Relaxed point defects in Sc5S7 (C2/m)

Each is one defect in a periodic cell, named by the atoms that it adds and removes. Nearby atoms may have rearranged, and its site needn't be the most stable one. Unless it was free, the lattice is the bulk crystal's, which may come from another functional.

One interstitial Ca atom (CaS42Sc30, net moment 1.9 μB), relaxed in r2SCAN with the lattice free:
73
Lattice="0.0001 -10.7605 0 -12.0905 -0.0001 -0.0358 8.7404 26.9014 -10.8449" pbc="T T T"
S 4.331 16.236 -10.449
S -1.609 17.935 -10.351
S -1.609 21.513 -10.351
S 4.331 23.213 -10.449
S -1.599 25.104 -10.357
S 4.419 19.724 -10.348
Ca 5.887 14.344 -9.742
Sc -0.233 12.546 -8.914
Sc -0.233 16.141 -8.914
Sc 5.774 17.951 -8.936
Sc -0.243 19.724 -8.902
Sc 5.774 21.497 -8.936
S 1.611 10.756 -8.581
S -4.431 12.572 -8.566
S 1.624 14.344 -8.598
S -4.431 16.116 -8.566
S 1.611 17.932 -8.581
S -4.473 19.724 -8.631
Sc -5.729 14.344 -7.177
S -1.388 7.174 -7.074
S 4.631 8.964 -7.051
S -1.388 10.754 -7.074
S -1.394 14.344 -7.055
S 4.641 12.522 -6.965
S 4.641 16.166 -6.965
Sc -3.161 8.964 -6.391
Sc -3.086 5.399 -6.284
Sc 2.905 7.175 -6.288
Sc 2.905 10.752 -6.288
Sc -3.086 12.528 -6.283
Sc 2.885 14.344 -6.291
S 1.327 5.378 -5.481
S -4.708 7.17 -5.487
S 1.343 8.964 -5.459
S -4.708 10.757 -5.487
S 1.327 12.549 -5.481
S -4.493 3.583 -5.115
Sc -0.244 7.173 -4.668
Sc -6.275 8.964 -4.667
Sc -0.244 10.754 -4.668
Sc -6.289 1.771 -4.577
Sc -0.23 3.583 -4.637
Sc -6.289 5.396 -4.577
S -2.006 8.964 -4.065
S -8.031 -0.029 -3.916
S -1.942 1.774 -3.874
S -8.047 3.583 -3.908
S -1.942 5.393 -3.874
S -8.031 7.196 -3.915
S 1.066 -3.605 -2.394
S -4.992 -1.797 -2.408
S 1.066 0.011 -2.394
S -4.999 1.812 -2.365
S 1.026 3.583 -2.368
S -4.999 5.354 -2.365
Sc -3.167 -3.633 -2.16
Sc -3.167 0.039 -2.16
Sc -9.207 -5.393 -2.102
Sc -9.2 -1.797 -2.098
Sc -9.207 1.799 -2.102
Sc -3.142 3.583 -2.002
S -1.54 -1.797 -1.057
S -1.793 -8.989 -0.59
S -7.896 -7.177 -0.642
S -1.793 -5.365 -0.59
S -7.87 -3.599 -0.639
S -7.87 0.005 -0.639
Sc -6.137 -8.931 -0.084
Sc -6.137 -5.423 -0.084
Sc 0.039 -3.61 -0.086
Sc -6.136 -1.797 -0.109
Sc 0.039 0.016 -0.086
Sc -0.022 -7.177 -0.048
